Relaxed structures from a DFT study of S on C's site in C (Fd-3m)

They can include metastable forms, forms that only their symmetry keeps from distorting, and reference structures, such as a clean host or a free molecule. Many lattices were held, and may come from another functional. Learned potentials proposed many of the starting structures, and made any amorphous part.

A supercell with the defect (215 C and 1 S atoms), relaxed in r2SCAN:
216
Lattice="0 0 10.6793 0 -10.6793 0 10.6793 0 0" pbc="T T T"
C 0.433 -10.25 0.442
C 4.003 -10.237 0.443
C 7.566 -10.236 0.444
C 2.198 -8.489 0.444
C 5.798 -8.468 0.45
C 9.329 -8.467 0.442
C 0.41 -6.703 0.444
C 4.066 -6.736 0.437
C 7.568 -6.673 0.443
C 5.82 -4.867 0.444
C 9.342 -4.897 0.443
C 2.164 -4.834 0.436
C 0.431 -3.101 0.45
C 4.033 -3.08 0.445
C 7.581 -3.103 0.442
C 2.227 -1.332 0.443
C 5.798 -1.319 0.442
C 9.343 -1.334 0.444
C 3.103 -9.36 1.333
C 10.195 -9.384 1.335
C 6.68 -9.35 1.336
C 1.226 -7.674 1.326
C 4.917 -7.587 1.347
C 8.447 -7.57 1.334
C 6.69 -5.773 1.333
C 10.219 -5.796 1.333
C 1.312 -3.982 1.346
C 8.462 -4 1.334
C 5.004 -3.895 1.326
C 3.126 -2.209 1.333
C 6.714 -2.186 1.335
C 10.229 -2.22 1.336
C 1.33 -0.452 1.334
C 4.9 -0.438 1.334
C 8.455 -0.445 1.336
S 3.113 -5.783 1.537
C 9.327 -10.252 2.224
C 2.215 -10.247 2.226
C 5.786 -10.231 2.225
C 0.375 -8.525 2.22
C 3.99 -8.472 2.223
C 7.562 -8.456 2.225
C 2.01 -6.891 2.241
C 5.803 -6.659 2.223
C 9.332 -6.685 2.226
C 0.428 -4.91 2.223
C 7.578 -4.885 2.226
C 4.221 -4.68 2.241
C 2.241 -3.098 2.223
C 9.348 -3.114 2.225
C 5.856 -3.044 2.22
C 0.444 -1.338 2.225
C 4.015 -1.322 2.226
C 7.583 -1.317 2.223
C 1.309 -9.375 3.117
C 8.445 -9.351 3.117
C 4.889 -9.346 3.115
C 3.063 -7.617 3.113
C 6.676 -7.559 3.115
C 10.204 -7.59 3.117
C 1.284 -5.835 3.114
C 8.455 -5.785 3.117
C 4.948 -5.733 3.114
C 3.166 -3.953 3.114
C 6.705 -3.979 3.117
C 10.233 -4.01 3.115
C 1.34 -2.223 3.115
C 4.921 -2.195 3.117
C 8.464 -2.219 3.117
C 10.228 -0.454 3.117
C 3.115 -0.445 3.117
C 6.681 -0.436 3.117
C 0.435 -10.251 4.01
C 4.003 -10.235 4.008
C 7.562 -10.231 4.007
C 2.205 -8.488 4.015
C 9.329 -8.465 4.009
C 5.778 -8.448 3.999
C 0.412 -6.696 4.015
C 3.984 -6.653 3.96
C 7.565 -6.672 4.008
C 2.247 -4.916 3.96
C 5.818 -4.874 4.015
C 9.344 -4.897 4.008
C 0.452 -3.122 3.999
C 4.026 -3.082 4.015
C 7.581 -3.105 4.01
C 2.228 -1.335 4.008
C 5.795 -1.319 4.01
C 9.348 -1.339 4.007
C 3.106 -9.355 4.901
C 10.227 -9.352 4.898
C 6.669 -9.339 4.894
C 1.323 -7.577 4.897
C 4.884 -7.554 4.873
C 8.448 -7.567 4.899
C 3.115 -5.785 4.871
C 6.685 -5.776 4.901
C 10.224 -5.794 4.901
C 1.345 -4.015 4.874
C 4.907 -3.992 4.897
C 8.461 -4.002 4.899
C 3.124 -2.215 4.901
C 6.682 -2.218 4.898
C 10.24 -2.23 4.894
C 1.333 -0.452 4.899
C 4.897 -0.438 4.899
C 8.455 -0.445 4.896
C 2.222 -10.241 5.791
C 5.783 -10.228 5.785
C 9.342 -10.238 5.786
C 0.439 -8.461 5.788
C 7.558 -8.453 5.785
C 3.998 -8.449 5.776
C 2.223 -6.677 5.774
C 5.779 -6.668 5.776
C 9.339 -6.678 5.791
C 0.451 -4.902 5.776
C 4.007 -4.893 5.774
C 7.571 -4.892 5.791
C 2.232 -3.121 5.776
C 5.791 -3.109 5.789
C 9.352 -3.117 5.786
C 0.447 -1.342 5.786
C 4.008 -1.329 5.791
C 7.568 -1.332 5.786
C 1.332 -9.348 6.678
C 4.891 -9.337 6.671
C 8.45 -9.345 6.674
C 3.112 -7.562 6.67
C 6.667 -7.561 6.671
C 10.231 -7.568 6.678
C 1.338 -5.788 6.67
C 4.892 -5.781 6.67
C 8.455 -5.785 6.679
C 3.118 -4.008 6.67
C 6.678 -4.001 6.678
C 10.242 -4.009 6.671
C 1.339 -2.233 6.671
C 4.898 -2.222 6.678
C 8.459 -2.225 6.674
C 3.115 -0.445 6.679
C 6.675 -0.441 6.674
C 10.234 -0.449 6.674
C 0.443 -10.239 7.564
C 4.003 -10.23 7.562
C 7.563 -10.233 7.564
C 2.223 -8.454 7.565
C 9.34 -8.457 7.564
C 5.78 -8.45 7.563
C 0.446 -6.677 7.565
C 4.002 -6.672 7.565
C 7.56 -6.673 7.562
C 2.228 -4.898 7.565
C 5.784 -4.893 7.565
C 9.35 -4.896 7.563
C 0.45 -3.12 7.564
C 4.007 -3.116 7.565
C 7.569 -3.113 7.564
C 2.227 -1.34 7.563
C 5.787 -1.331 7.564
C 9.347 -1.337 7.564
C 3.112 -9.345 8.454
C 6.671 -9.341 8.452
C 10.23 -9.349 8.452
C 1.333 -7.566 8.46
C 4.891 -7.56 8.458
C 8.448 -7.565 8.45
C 3.115 -5.785 8.462
C 6.675 -5.782 8.454
C 10.234 -5.788 8.454
C 1.339 -4.009 8.458
C 4.897 -4.003 8.46
C 8.461 -4.004 8.45
C 3.118 -2.224 8.454
C 6.679 -2.221 8.452
C 10.238 -2.229 8.452
C 1.334 -0.451 8.45
C 4.896 -0.439 8.45
C 8.455 -0.445 8.452
C 2.221 -10.242 9.338
C 5.785 -10.231 9.341
C 9.342 -10.237 9.342
C 0.438 -8.462 9.342
C 4.001 -8.459 9.347
C 7.561 -8.455 9.341
C 5.79 -6.671 9.347
C 9.338 -6.679 9.338
C 0.441 -4.899 9.347
C 7.572 -4.891 9.338
C 2.229 -3.11 9.347
C 5.792 -3.108 9.342
C 9.349 -3.115 9.341
C 0.445 -1.339 9.341
C 4.009 -1.328 9.338
C 7.568 -1.332 9.342
C 2.226 -6.674 9.358
C 4.004 -4.895 9.358
C 1.325 -9.363 10.226
C 4.895 -9.346 10.236
C 8.447 -9.348 10.231
C 3.105 -7.578 10.246
C 6.676 -7.565 10.236
C 10.216 -7.575 10.226
C 1.321 -5.794 10.246
C 4.908 -5.775 10.246
C 8.455 -5.785 10.23
C 3.124 -3.991 10.246
C 6.693 -3.994 10.226
C 10.233 -4.004 10.236
C 1.334 -2.223 10.236
C 4.905 -2.206 10.226
C 8.461 -2.222 10.231
C 10.231 -0.452 10.231
C 3.115 -0.445 10.23
C 6.678 -0.438 10.231
